Relaxed structures: P63/mmc Zr2InN(0001) on P42/mnm TiO2(110)

4 cells of Zr2InN(0001) on 2 of TiO2(110), with [1-100] along [001]; the film is strained by +3.9% and −1.3% in the plane and −1.1% along its normal. The learned potential PET-MAD placed the film on the substrate, for up to three pairs of terminations. DFT then relaxed up to 6 Å on each side of the interface, with the rest of the substrate held and the rest of the film rigid, and the same atoms of each slab alone.

The interface (8 In, 8 N, 48 O, 24 Ti and 16 Zr atoms), relaxed in r2SCAN+rVV10:
104
Lattice="5.9148 0 0 0 6.4877 0 0 0 46.08" pbc="T T F"
O 0.01 6.484 6.848
O 2.968 6.484 6.848
Ti 1.497 0.003 7.91
Ti 4.454 0.003 7.91
O 1.484 2.026 7.976
O 4.441 2.026 7.976
O 1.485 4.46 7.982
O 4.442 4.46 7.982
Ti 0.004 3.245 8.303
Ti 2.961 3.245 8.303
O 0 0.003 9.386
O 2.958 0.003 9.386
O 0 3.242 10.1
O 2.957 3.242 10.1
Ti 0.012 6.487 11.238
Ti 2.969 6.487 11.238
O 1.478 1.298 11.347
O 4.436 1.298 11.347
O 1.478 5.187 11.347
O 4.435 5.187 11.347
Ti 1.478 3.243 11.459
Ti 4.436 3.243 11.459
O 0 3.244 12.635
O 2.957 3.244 12.635
O 0 0 13.339
O 2.957 0 13.339
Ti 1.479 0 14.609
Ti 4.436 0 14.609
O 1.479 1.974 14.609
O 4.436 1.974 14.609
Ti 0 3.244 14.609
Ti 2.957 3.244 14.609
O 1.479 4.514 14.609
O 4.436 4.514 14.609
O 0 0 15.878
O 2.957 0 15.878
O 0 3.244 16.582
O 2.957 3.244 16.582
Ti 0 0 17.852
Ti 2.957 0 17.852
O 1.479 1.27 17.852
O 4.436 1.27 17.852
Ti 1.479 3.244 17.852
Ti 4.436 3.244 17.852
O 1.479 5.218 17.852
O 4.436 5.218 17.852
O 0 3.244 19.122
O 2.957 3.244 19.122
O 0 0 19.826
O 2.957 0 19.826
Ti 2.958 3.244 21.048
Ti 1.492 -0.001 21.067
Ti 4.447 -0.001 21.054
O 1.478 1.962 21.103
O 4.436 1.963 21.137
Ti 0.011 3.243 21.054
O 1.478 4.526 21.103
O 4.436 4.525 21.137
O 0.009 0 22.436
O 2.943 0 22.442
O 0.049 3.244 23.08
O 2.918 3.244 23.07
Ti 4.436 3.244 24.191
Ti 2.987 0 24.314
Ti 5.912 0.001 24.299
Ti 1.487 3.244 24.389
O 4.449 1.304 24.639
O 4.45 5.185 24.639
O 1.48 1.267 24.892
O 1.48 5.222 24.892
O 3.128 3.245 25.719
O 5.734 3.245 25.819
Zr 1.506 0.001 26.937
Zr 4.447 1.616 26.85
Zr 4.447 4.874 26.85
Zr 1.561 3.245 27.125
N 0.47 1.611 28.181
N 0.471 4.878 28.181
N 3.555 0.001 28.268
N 3.647 3.245 28.323
Zr 5.495 0.001 29.437
Zr 2.543 1.603 29.425
Zr 2.543 4.887 29.425
Zr 5.477 3.245 29.493
In 1.511 0.001 31.896
In 4.469 1.623 31.896
In 1.511 3.245 31.896
In 4.469 4.867 31.896
Zr 5.49 0 34.345
Zr 2.532 1.622 34.345
Zr 5.49 3.244 34.345
Zr 2.532 4.866 34.345
N 3.517 0 35.592
N 0.56 1.622 35.592
N 3.517 3.244 35.592
N 0.56 4.866 35.592
Zr 1.542 0 36.795
Zr 4.5 1.622 36.795
Zr 1.542 3.244 36.795
Zr 4.5 4.866 36.795
In 2.566 1.606 39.271
In 5.523 3.228 39.271
In 2.566 4.85 39.271
In 5.523 6.472 39.271

The strained slab of P63/mmc Zr2InN(0001) alone (8 In, 8 N and 16 Zr atoms), relaxed in r2SCAN+rVV10:
32
Lattice="5.9148 0 0 0 6.4877 0 0 0 25.6" pbc="T T F"
Zr 1.52 0.007 6.69
Zr 4.478 1.628 6.69
Zr 1.52 3.25 6.69
Zr 4.478 4.872 6.69
N 3.512 0.007 7.911
N 0.554 1.629 7.911
N 3.512 3.251 7.911
N 0.554 4.873 7.911
Zr 5.479 0.007 9.11
Zr 2.522 1.629 9.11
Zr 5.479 3.251 9.11
Zr 2.522 4.873 9.11
In 1.506 0.008 11.568
In 4.464 1.63 11.568
In 1.506 3.252 11.568
In 4.464 4.874 11.568
Zr 5.484 0.007 14.016
Zr 2.527 1.629 14.016
Zr 5.484 3.251 14.016
Zr 2.527 4.872 14.016
N 3.512 0.007 15.263
N 0.554 1.629 15.263
N 3.512 3.251 15.263
N 0.554 4.873 15.263
Zr 1.537 0.007 16.466
Zr 4.495 1.629 16.466
Zr 1.537 3.251 16.466
Zr 4.495 4.872 16.466
In 2.561 1.613 18.942
In 5.518 3.235 18.942
In 2.561 4.857 18.942
In 5.518 6.479 18.942
